Relaxed structures from a DFT study of a regular Si-Si bond near the interface of SiO2 on Si(001)

They can include metastable forms and reference structures, such as a clean host or a free molecule. Learned potentials proposed many of the starting structures, and made any amorphous part.

A reaction's end (H9NO86Si166), relaxed in r2SCAN:
262
Lattice="12.1738 0 0 0 12.1738 0 -0.3008 0.1299 29.8115" pbc="T T T"
O 6.019 6.103 0.106
O 0.98 8.325 0.071
O 3.794 1.371 0.244
Si 9.424 11.223 0.152
Si 2.488 8.947 0.426
Si 2.243 0.918 0.573
Si 4.538 5.578 0.618
Si 7.55 6.647 0.611
O 10.513 10.122 0.591
Si 5.283 1.886 0.72
Si 7.168 10.55 0.664
Si 11.887 3.921 0.764
Si 11.76 7.695 0.789
Si 9.516 3.295 0.866
O 9.886 0.352 0.976
Si 2.341 10.979 1.71
Si 3.555 7.338 1.841
Si 6.133 0.061 1.946
Si 7.254 8.567 1.946
Si 1.113 2.446 1.97
Si 8.422 4.996 2.035
Si 10.958 9.461 2.045
Si 4.84 3.743 2.051
Si 12.135 5.851 2.066
Si 9.661 1.415 2.204
Si 0.564 10.435 3.239
Si 4.193 11.556 3.172
Si 2.939 3.153 3.319
Si 1.811 6.638 3.302
Si 5.365 8.011 3.254
Si 7.822 0.691 3.447
Si 6.658 4.291 3.409
Si 10.248 5.543 3.42
Si 9.053 9.098 3.381
Si 11.573 1.795 3.463
Si 3.561 1.23 4.575
Si 1.154 8.546 4.588
Si 10.881 3.68 4.729
Si 6.008 6.177 4.66
Si 4.769 9.798 4.652
Si 8.453 10.972 4.702
Si 7.215 2.49 4.797
Si 2.395 4.913 4.758
Si 9.665 7.339 4.795
Si -0.034 12.139 4.759
Si 1.796 0.633 6.046
Si 5.345 1.843 6.039
Si 2.953 9.159 6.011
Si 6.603 10.379 6.04
Si 9.066 3.075 6.107
Si 0.535 4.311 6.072
Si 4.226 5.532 6.073
Si 7.809 6.737 6.088
Si 11.536 7.972 6.051
Si 10.272 11.568 6.077
Si 9.672 1.236 7.43
Si 1.154 2.469 7.403
Si 4.791 3.679 7.413
Si 8.434 4.907 7.444
Si -0.062 6.138 7.422
Si 3.581 7.356 7.414
Si 7.211 8.565 7.436
Si 10.886 9.762 7.445
Si 2.364 10.977 7.405
Si 5.988 12.204 7.406
Si 7.823 0.647 8.764
Si 11.498 1.869 8.772
Si 2.966 3.091 8.773
Si 6.607 4.279 8.793
Si 10.275 5.529 8.778
Si 1.76 6.734 8.78
Si 5.397 7.948 8.802
Si 9.046 9.153 8.8
Si 0.535 10.405 8.785
Si 4.173 11.586 8.778
Si -0.076 0.064 10.146
Si 3.561 1.257 10.125
Si 7.234 2.466 10.148
Si 10.899 3.702 10.139
Si 2.376 4.909 10.147
Si 1.123 8.558 10.123
Si 4.784 9.777 10.148
Si 8.432 11.005 10.13
Si 5.99 6.101 10.167
Si 9.639 7.313 10.165
Si 1.741 0.675 11.515
Si 5.389 1.858 11.48
Si 9.062 3.113 11.5
Si 0.567 4.289 11.505
Si 7.816 6.689 11.542
Si 11.477 7.937 11.491
Si 2.944 9.15 11.475
Si 6.606 10.41 11.495
Si 10.255 11.638 11.485
Si 4.17 5.508 11.556
Si -0.039 6.111 12.848
Si 7.181 8.561 12.82
Si 10.826 9.781 12.799
Si 2.325 10.974 12.801
Si 5.989 0.065 12.865
Si 9.672 1.307 12.857
Si 1.177 2.497 12.928
Si 4.802 3.649 12.885
Si 3.524 7.361 12.889
Si 8.444 4.874 12.954
Si 0.492 10.341 14.125
Si 7.82 0.764 14.201
Si 11.485 1.915 14.249
Si 10.352 5.517 14.229
Si 5.364 7.996 14.198
Si 8.982 9.213 14.151
Si 4.128 11.572 14.167
Si 3.041 3.028 14.322
Si 6.573 4.237 14.314
Si 1.728 6.712 14.29
Si 5.966 6.178 15.518
Si 9.715 7.417 15.465
Si 8.356 11.078 15.474
Si -0.112 12.169 15.456
Si 2.492 4.904 15.643
Si 1.04 8.565 15.597
Si 4.762 9.801 15.584
Si 3.571 1.119 15.668
Si 10.908 3.713 15.689
Si 7.14 2.408 15.794
Si 7.933 6.612 16.674
Si 6.425 10.946 16.815
Si 10.265 11.457 16.757
Si 1.752 0.132 16.857
Si 11.236 8.483 16.922
Si 2.817 9.386 16.854
Si 5.519 1.064 17.037
Si 8.869 3.574 16.951
Si 0.669 4.329 16.971
Si 4.297 5.595 17.048
O 8.281 5.091 17.173
O 10.72 9.978 17.298
O 2.308 10.851 17.371
O 0.36 5.793 17.619
H 4.787 4.38 17.769
H 10.02 0.173 17.924
O 7.833 7.655 17.926
O 3.062 8.461 18.201
O 6.864 10.184 18.219
O 1.234 0.794 18.257
O 1.033 3.383 18.258
O 11.328 7.864 18.433
O 9.179 3.145 18.507
Si 4.131 7.327 18.677
Si 7.018 8.695 18.843
Si 11.686 6.361 18.867
O 10.344 5.497 19.047
O 5.531 8.085 19.012
Si 1.562 2.117 19.109
Si 4.588 1.352 19.241
O 3.175 2.193 19.305
Si 9.636 4.188 19.67
O 4.316 12.024 19.845
O 3.682 6.734 20.142
O 5.613 2.14 20.224
O 0.42 6.343 20.187
O 7.843 8.824 20.224
O 0.765 2.018 20.521
O 8.395 4.701 20.547
O 10.732 3.445 20.562
H 2.096 11.028 20.58
O 6.02 5.695 20.863
O 7.992 1.463 21.102
Si 3.433 11.367 21.062
O 10.582 0.894 21.207
H 2.307 8.05 21.174
O 8.73 11.14 21.196
Si 11.511 2.232 21.254
Si 4.641 6.347 21.405
Si 6.541 2.017 21.541
Si 7.224 4.927 21.614
Si 8.088 9.701 21.56
Si 9.1 0.448 21.7
Si 0.469 6.924 21.685
O 4.137 10.034 21.655
O 1.641 8.019 21.867
O 11.216 7.597 22.037
O 6.716 3.495 22.175
O 5.019 7.673 22.24
O 3.338 0.276 22.264
O 3.867 5.234 22.284
O 6.658 9.837 22.286
O 5.856 1.041 22.649
O 9.106 8.996 22.582
Si 5.187 9.243 22.585
O 0.666 5.649 22.66
O 11.721 2.695 22.796
O 7.666 5.829 22.898
O 3.875 2.65 23.087
Si 4.331 1.11 23.218
Si 10.336 8.206 23.231
O 8.993 0.556 23.317
O 9.841 4.549 23.301
Si 3.772 4.187 23.513
Si 10.919 3.524 23.932
Si 8.861 5.648 23.973
O 2.334 4.362 24.218
Si 1.018 5.273 24.179
O 9.712 7.018 24.169
O 11.296 9.146 24.155
O 4.961 9.439 24.187
O 11.304 0.309 24.445
Si 9.823 0.933 24.642
O 4.931 4.516 24.595
O 4.262 0.503 24.725
O 10.045 2.522 24.849
O -0.196 4.388 24.81
O 1.222 6.641 25.006
O 1.72 12.06 24.974
O 4.807 7.066 25.137
O 8.369 5.177 25.447
Si 5.461 8.515 25.431
O 7.094 8.472 25.498
Si 0.235 12.238 25.587
Si 3.103 0.142 25.798
Si 4.833 5.598 25.792
Si 11.237 9.443 25.754
O 9.082 0.367 25.938
O 9.66 9.366 26.069
O -0.24 10.82 26.245
Si 1.257 7.405 26.423
O 2.434 8.493 26.448
H 9.963 6.203 26.487
O -0.122 8.268 26.548
O 0.314 1.375 26.57
O 3.51 5.272 26.635
Si 8.132 9.14 26.567
O 6.107 5.557 26.749
O 3.33 11.024 26.742
O 2.91 1.422 26.782
Si 7.548 4.861 26.83
O 4.915 9.026 26.878
O 7.531 10.616 26.861
O 7.303 3.28 27.048
Si 8.334 11.967 27.237
H 10.99 7.188 27.305
Si 3.41 9.497 27.266
N 10.299 6.452 27.412
Si 1.548 1.953 27.497
O 1.349 6.26 27.593
O 1.709 3.578 27.663
Si 2.441 5.039 27.809
H 10.784 5.636 27.778
O 8.239 8.185 27.844
O 7.304 0.853 27.869
O 8.275 5.439 28.134
Si 7.249 2.381 28.395
O 9.415 11.607 28.381
Si 8.891 6.929 28.688
O 3.026 9.366 28.836
O 1.25 1.216 28.909
O 5.859 2.509 29.225
H -0.158 4.325 29.176
O 3.218 5.218 29.215
H 6.099 10.457 29.221
O 8.517 2.793 29.31
O 10.209 7.452 29.608

A reaction's end (H9NO86Si166), relaxed in r2SCAN:
262
Lattice="12.1738 0 0 0 12.1738 0 -0.3008 0.1299 29.8115" pbc="T T T"
O 3.787 1.376 0.194
Si 9.314 11.243 0.167
O 5.668 5.899 0.26
N 9.084 7.271 0.33
O 10.334 10.003 0.413
Si 2.236 0.925 0.536
Si 7.161 6.669 0.524
Si 12.013 7.671 0.491
H 9.11 8.284 0.45
Si 2.68 9.009 0.479
Si 5.255 1.912 0.708
Si 11.848 3.876 0.75
Si 7.054 10.552 0.672
Si 4.205 5.455 0.778
Si 9.492 3.224 0.914
H 9.677 6.88 1.059
O 9.9 0.181 1.172
Si 2.344 11.009 1.721
Si 10.945 9.364 1.831
Si 8.213 4.937 1.9
Si 6.074 0.085 1.955
Si 1.053 2.398 1.966
Si 12.049 5.87 1.955
Si 3.459 7.328 1.957
Si 7.035 8.546 1.973
Si 4.686 3.651 2.143
Si 9.624 1.361 2.284
Si 0.485 10.402 3.144
Si 4.149 11.575 3.206
Si 10.104 5.535 3.293
Si 1.661 6.649 3.32
Si 9 9.036 3.27
Si 2.818 3.072 3.389
Si 6.547 4.258 3.402
Si 5.244 7.988 3.361
Si 7.754 0.672 3.474
Si 11.537 1.77 3.49
Si 3.483 1.19 4.641
Si 1.042 8.553 4.584
Si 10.807 3.697 4.667
Si 2.294 4.901 4.748
Si 5.941 6.139 4.688
Si 9.583 7.307 4.737
Si 4.68 9.805 4.696
Si 8.405 10.91 4.651
Si 12.076 12.077 4.734
Si 7.139 2.478 4.804
Si 11.435 7.951 6.032
Si 2.853 9.15 6.019
Si 6.559 10.346 6.03
Si 1.712 0.568 6.066
Si 5.282 1.826 6.062
Si 9.011 3.07 6.078
Si 0.442 4.303 6.058
Si 4.138 5.505 6.069
Si 7.754 6.711 6.079
Si 10.205 11.525 6.051
Si 9.619 1.215 7.394
Si 1.072 2.442 7.381
Si 4.719 3.662 7.42
Si 8.384 4.887 7.437
Si 12.04 6.128 7.413
Si 3.509 7.337 7.405
Si 7.155 8.536 7.431
Si 10.811 9.734 7.441
Si 2.29 10.942 7.439
Si 5.948 12.176 7.401
Si 7.782 0.626 8.753
Si 11.434 1.838 8.762
Si 2.892 3.06 8.761
Si 6.552 4.26 8.784
Si 10.219 5.507 8.779
Si 1.696 6.709 8.774
Si 5.337 7.922 8.79
Si 8.985 9.127 8.803
Si 0.461 10.365 8.796
Si 4.129 11.554 8.773
Si 3.513 1.23 10.114
Si 7.191 2.445 10.137
Si 10.849 3.676 10.132
Si 2.319 4.881 10.138
Si 1.071 8.527 10.129
Si 4.741 9.75 10.146
Si 8.388 10.985 10.127
Si 12.043 12.21 10.143
Si 5.941 6.08 10.16
Si 9.589 7.29 10.168
Si 1.697 0.642 11.505
Si 5.348 1.83 11.467
Si 9.018 3.089 11.496
Si 0.519 4.258 11.503
Si 4.123 5.478 11.545
Si 7.768 6.665 11.54
Si 11.432 7.906 11.496
Si 2.902 9.122 11.471
Si 6.567 10.382 11.493
Si 10.211 11.608 11.488
Si 9.639 1.282 12.85
Si -0.075 6.082 12.847
Si 7.149 8.536 12.823
Si 10.794 9.752 12.805
Si 2.289 10.948 12.797
Si 1.144 2.465 12.921
Si 4.772 3.622 12.874
Si 3.492 7.332 12.882
Si 5.954 12.211 12.858
Si 8.406 4.852 12.951
Si 0.465 10.311 14.13
Si 7.792 0.738 14.19
Si 11.456 1.878 14.245
Si 10.317 5.492 14.226
Si 5.333 7.965 14.2
Si 8.955 9.179 14.157
Si 4.099 11.537 14.161
Si 3.018 2.992 14.309
Si 6.541 4.215 14.313
Si 1.701 6.681 14.283
Si 5.944 6.154 15.53
Si 9.694 7.387 15.48
Si 8.337 11.055 15.464
Si -0.129 12.138 15.467
Si 2.488 4.874 15.623
Si 1.023 8.533 15.598
Si 4.733 9.77 15.585
Si 3.56 1.087 15.66
Si 10.889 3.687 15.672
Si 7.125 2.386 15.784
Si 7.913 6.584 16.693
Si 6.404 10.926 16.795
Si 10.243 11.422 16.762
Si 1.754 0.091 16.854
Si 8.862 3.548 16.941
Si 0.664 4.3 16.935
Si 11.228 8.451 16.931
Si 2.8 9.335 16.874
Si 5.514 1.046 17.025
Si 4.278 5.558 17.062
O 8.261 5.059 17.182
O 10.69 9.94 17.303
O 2.291 10.806 17.376
O 0.368 5.777 17.558
H 4.773 4.331 17.757
H 9.993 0.135 17.93
O 7.815 7.626 17.947
O 1.036 3.362 18.225
O 3.04 8.4 18.219
O 6.846 10.166 18.195
O 1.271 0.775 18.251
O 11.364 7.837 18.442
O 9.21 3.109 18.484
Si 4.125 7.283 18.712
Si 11.731 6.323 18.842
Si 6.999 8.688 18.841
O 10.384 5.463 19.007
O 5.512 8.078 19.008
Si 1.599 2.112 19.08
Si 4.621 1.367 19.237
O 3.212 2.216 19.266
Si 9.683 4.155 19.639
O 4.341 12.05 19.854
O 0.503 6.248 20.133
O 5.651 2.157 20.216
O 3.732 6.697 20.205
O 7.814 8.866 20.22
O 0.822 2.002 20.497
O 10.787 3.425 20.527
O 8.443 4.672 20.509
H 2.177 11.018 20.692
O 6.112 5.756 20.848
O 8.051 1.522 21.094
H 2.426 8.006 21.095
Si 3.51 11.426 21.125
O 10.634 0.896 21.208
Si 11.576 2.225 21.233
O 8.728 11.193 21.182
Si 6.592 2.056 21.529
Si 4.744 6.372 21.456
Si 8.162 9.723 21.545
Si 7.3 4.951 21.589
Si 0.603 6.879 21.615
Si 9.14 0.487 21.699
O 1.685 8.072 21.705
O 4.294 10.154 21.748
O 11.326 7.474 21.989
O 6.748 3.539 22.161
O 5.089 7.732 22.242
O 3.403 0.399 22.268
O 4.1 5.267 22.44
O 9.298 9.019 22.425
O 6.805 9.807 22.41
O 5.931 1.077 22.65
O 0.947 5.646 22.608
Si 5.299 9.281 22.649
O 11.833 2.71 22.756
O 7.792 5.851 22.847
Si 10.473 8.204 23.134
O 10.005 4.61 23.238
O 9.042 0.611 23.316
Si 4.422 1.156 23.263
O 4.009 2.71 23.261
Si 3.97 4.25 23.696
Si 11.063 3.573 23.888
Si 9.003 5.691 23.911
O 11.463 9.137 24.026
O 9.786 7.09 24.11
Si 1.185 5.344 24.171
O 5.039 9.426 24.248
O 11.359 0.291 24.405
O 2.531 4.496 24.38
Si 9.913 0.988 24.618
O 4.36 0.463 24.734
O -0.034 4.428 24.741
O 10.181 2.573 24.802
O 5.104 4.52 24.828
O 1.308 6.749 24.949
O 1.805 12.064 24.909
O 8.49 5.17 25.347
O 4.872 7.055 25.251
Si 5.522 8.515 25.502
Si 0.313 12.202 25.521
O 7.157 8.49 25.596
Si 11.305 9.427 25.621
Si 3.166 0.121 25.777
O 9.694 9.579 25.752
O 9.177 0.482 25.946
Si 5.023 5.634 26.007
O -0.114 10.762 26.16
Si 1.195 7.414 26.421
O 0.368 1.327 26.519
O -0.243 8.178 26.453
Si 8.275 9.292 26.459
O 2.35 8.53 26.618
O 3.35 11.013 26.737
O 2.961 1.397 26.764
Si 7.858 5.091 26.827
O 6.398 5.779 26.843
O 7.601 10.722 26.813
O 4.934 9.03 26.919
O 3.778 5.275 26.965
Si 8.322 12.124 27.191
O 7.534 3.577 27.265
Si 3.436 9.507 27.315
Si 1.584 1.93 27.446
O 1.365 6.195 27.489
O 1.747 3.55 27.563
O 7.226 1.034 27.663
Si 2.437 5.009 27.837
O 8.7 8.439 27.766
O 8.925 5.811 27.85
Si 7.271 2.471 28.412
O 9.294 11.834 28.447
Si 9.402 7.208 28.522
O 1.251 1.224 28.872
H 6.835 7.245 28.923
O 10.976 7.375 28.863
O 3.24 9.451 28.924
H -0.221 4.213 29.146
H 6.01 10.502 29.207
O 5.878 2.578 29.253
O 8.548 2.616 29.388
O 2.864 5.128 29.395
O 0.939 8.494 29.804

A reaction's end (H9NO86Si166), relaxed in r2SCAN:
262
Lattice="12.1738 0 0 0 12.1738 0 -0.3008 0.1299 29.8115" pbc="T T T"
O 0.995 8.314 -0.001
Si 9.403 11.293 0.139
O 3.815 1.369 0.22
O 6.004 5.681 0.25
Si 2.485 8.935 0.405
Si 2.259 0.924 0.54
Si 7.327 6.742 0.49
O 10.44 10.107 0.484
Si 11.759 7.661 0.643
Si 5.28 1.915 0.732
Si 11.904 3.909 0.748
Si 4.441 5.408 0.708
Si 7.17 10.638 0.723
Si 9.535 3.331 0.91
O 9.952 0.346 1.022
Si 2.337 10.975 1.679
Si 3.553 7.309 1.821
Si 7.251 8.596 1.948
Si 10.929 9.426 1.919
Si 6.121 0.115 1.986
Si 1.107 2.424 1.961
Si 8.386 5.077 1.958
Si 12.116 5.861 2.006
Si 9.672 1.432 2.224
Si 4.785 3.664 2.168
Si 5.356 8.005 3.241
Si 0.531 10.407 3.167
Si 4.176 11.554 3.168
Si 1.786 6.632 3.267
Si 9.074 9.089 3.347
Si 2.885 3.092 3.377
Si 6.677 4.298 3.383
Si 10.226 5.547 3.368
Si 7.833 0.708 3.462
Si 11.581 1.79 3.471
Si 3.539 1.19 4.608
Si 6.008 6.168 4.642
Si 1.142 8.541 4.551
Si 4.762 9.791 4.635
Si 10.881 3.695 4.702
Si 2.371 4.911 4.744
Si 8.459 10.961 4.678
Si -0.043 12.104 4.726
Si 7.22 2.509 4.794
Si 9.672 7.33 4.767
Si 1.773 0.59 6.048
Si 5.348 1.836 6.027
Si 4.217 5.525 6.046
Si 11.536 7.964 6.029
Si 2.942 9.149 5.984
Si 6.606 10.366 6.015
Si 9.076 3.079 6.093
Si 0.522 4.311 6.064
Si 7.812 6.735 6.063
Si 10.273 11.553 6.059
Si 9.678 1.229 7.406
Si 1.145 2.454 7.38
Si 4.785 3.673 7.391
Si 8.438 4.907 7.426
Si -0.066 6.136 7.411
Si 3.576 7.346 7.389
Si 7.213 8.556 7.415
Si 10.889 9.75 7.428
Si 2.361 10.95 7.402
Si 5.997 12.193 7.384
Si 7.832 0.634 8.742
Si 2.963 3.075 8.748
Si 11.499 1.855 8.757
Si 6.608 4.271 8.768
Si 10.275 5.524 8.765
Si 1.762 6.723 8.763
Si 5.396 7.937 8.776
Si 9.05 9.141 8.78
Si 0.535 10.383 8.776
Si 4.181 11.569 8.755
Si -0.069 0.049 10.128
Si 3.568 1.241 10.1
Si 7.239 2.455 10.122
Si 10.902 3.691 10.119
Si 2.378 4.894 10.123
Si 5.992 6.091 10.142
Si 1.128 8.542 10.111
Si 4.792 9.763 10.127
Si 8.442 10.993 10.11
Si 9.642 7.305 10.151
Si 1.752 0.657 11.492
Si 5.397 1.841 11.454
Si 9.067 3.099 11.477
Si 0.572 4.274 11.484
Si 4.175 5.493 11.531
Si 7.818 6.677 11.52
Si 11.483 7.923 11.475
Si 2.954 9.136 11.456
Si 6.617 10.392 11.473
Si 10.264 11.621 11.467
Si 9.684 1.292 12.832
Si -0.029 6.097 12.824
Si 7.192 8.546 12.803
Si 10.836 9.765 12.785
Si 2.336 10.959 12.782
Si 6 12.22 12.838
Si 1.19 2.479 12.902
Si 4.811 3.633 12.857
Si 8.449 4.862 12.928
Si 3.536 7.345 12.867
Si 8.994 9.194 14.138
Si 0.505 10.323 14.107
Si 4.144 11.55 14.145
Si 7.833 0.742 14.172
Si 11.5 1.896 14.223
Si 10.359 5.507 14.198
Si 5.376 7.978 14.18
Si 3.055 3.007 14.295
Si 6.582 4.22 14.287
Si 1.741 6.694 14.265
Si -0.096 12.151 15.438
Si 5.979 6.158 15.498
Si 9.728 7.396 15.453
Si 8.371 11.063 15.455
Si 3.593 1.1 15.641
Si 10.925 3.706 15.645
Si 2.51 4.885 15.613
Si 1.054 8.543 15.576
Si 4.776 9.781 15.567
Si 7.156 2.39 15.756
Si 7.945 6.582 16.657
Si 10.283 11.435 16.741
Si 1.78 0.104 16.827
Si 2.833 9.354 16.838
Si 6.44 10.928 16.796
Si 8.894 3.548 16.899
Si 0.682 4.319 16.931
Si 11.256 8.46 16.909
Si 5.543 1.056 17.009
Si 4.311 5.568 17.028
O 8.294 5.058 17.149
O 10.734 9.954 17.279
O 2.324 10.821 17.346
O 0.401 5.784 17.591
H 4.803 4.348 17.737
H 10.039 0.149 17.91
O 7.838 7.62 17.912
O 1.275 0.771 18.227
O 1.027 3.358 18.21
O 3.071 8.424 18.184
O 6.877 10.156 18.194
O 9.239 3.097 18.44
O 11.361 7.844 18.421
Si 4.143 7.294 18.667
Si 11.722 6.336 18.844
Si 7.027 8.669 18.823
O 10.378 5.465 18.99
O 5.537 8.065 18.995
Si 1.585 2.107 19.063
Si 4.609 1.375 19.204
O 3.197 2.22 19.25
Si 9.674 4.149 19.603
O 4.323 12.046 19.792
O 3.703 6.697 20.14
O 5.618 2.154 20.21
O 0.442 6.292 20.172
O 7.856 8.803 20.202
O 8.402 4.644 20.441
O 0.794 1.991 20.473
O 10.762 3.424 20.515
H 2.119 11.048 20.581
O 6.056 5.697 20.796
Si 3.46 11.407 21.031
O 8.003 1.47 21.063
H 2.374 7.981 21.105
O 8.733 11.147 21.116
O 10.596 0.878 21.152
Si 11.539 2.205 21.201
Si 4.697 6.343 21.391
Si 6.561 2.033 21.517
Si 7.269 4.924 21.53
Si 8.137 9.699 21.518
Si 9.111 0.444 21.647
O 4.204 10.088 21.608
Si 0.532 6.901 21.662
O 1.694 8.015 21.785
O 11.287 7.577 22.028
O 6.747 3.515 22.141
O 3.372 0.344 22.211
O 5.071 7.697 22.179
O 6.725 9.831 22.285
O 4.002 5.245 22.351
O 9.205 9.034 22.513
Si 5.234 9.265 22.527
O 5.88 1.073 22.643
O 0.782 5.644 22.65
O 11.768 2.654 22.739
O 7.767 5.854 22.762
Si 4.355 1.133 23.215
O 3.918 2.684 23.193
O 9.957 4.583 23.215
Si 10.396 8.213 23.201
O 9 0.536 23.263
Si 3.874 4.231 23.607
Si 10.982 3.513 23.863
Si 8.936 5.658 23.867
O 9.721 7.047 24.117
O 4.959 9.455 24.12
Si 1.067 5.287 24.192
O 11.347 9.114 24.164
O 2.452 4.488 24.317
O 11.266 0.246 24.454
Si 9.815 0.939 24.592
O 4.257 0.449 24.69
O 5.032 4.527 24.713
O 10.064 2.527 24.752
O -0.106 4.314 24.755
O 1.687 12.066 24.904
O 1.124 6.652 25.038
O 4.802 7.081 25.132
O 8.343 5.114 25.262
Si 5.411 8.558 25.386
O 7.035 8.543 25.578
Si 0.216 12.181 25.575
Si 3.059 0.148 25.739
Si 11.197 9.394 25.763
O 9.035 0.453 25.898
Si 4.932 5.652 25.871
O 9.592 9.525 25.931
O -0.202 10.746 26.244
Si 1.076 7.379 26.478
O 2.204 8.544 26.485
Si 8.12 9.294 26.538
O 0.299 1.321 26.56
O 11.816 8.141 26.608
O 2.895 1.447 26.699
O 3.194 11.058 26.74
Si 7.737 5.073 26.753
O 3.671 5.321 26.809
O 6.274 5.795 26.77
O 4.755 9.08 26.775
O 7.467 10.748 26.847
O 7.394 3.564 27.198
Si 3.255 9.522 27.216
Si 8.273 12.11 27.205
Si 1.54 1.952 27.444
O 1.717 3.576 27.575
O 1.362 6.233 27.607
O 7.257 1.045 27.773
Si 2.447 5.021 27.826
O 8.755 5.841 27.753
O 8.34 8.454 27.893
H 5.767 7.358 28.174
Si 7.262 2.526 28.428
O 9.331 11.756 28.375
H 6.244 8.843 28.674
Si 8.797 7.143 28.767
O 3.043 9.356 28.822
O 1.277 1.238 28.875
N 5.881 7.953 28.99
H -0.153 4.274 29.154
O 5.875 2.601 29.274
O 3.103 5.102 29.305
O 10.322 7.381 29.315
H 6.084 10.638 29.272
O 8.549 2.814 29.353
H 4.948 8.137 29.353
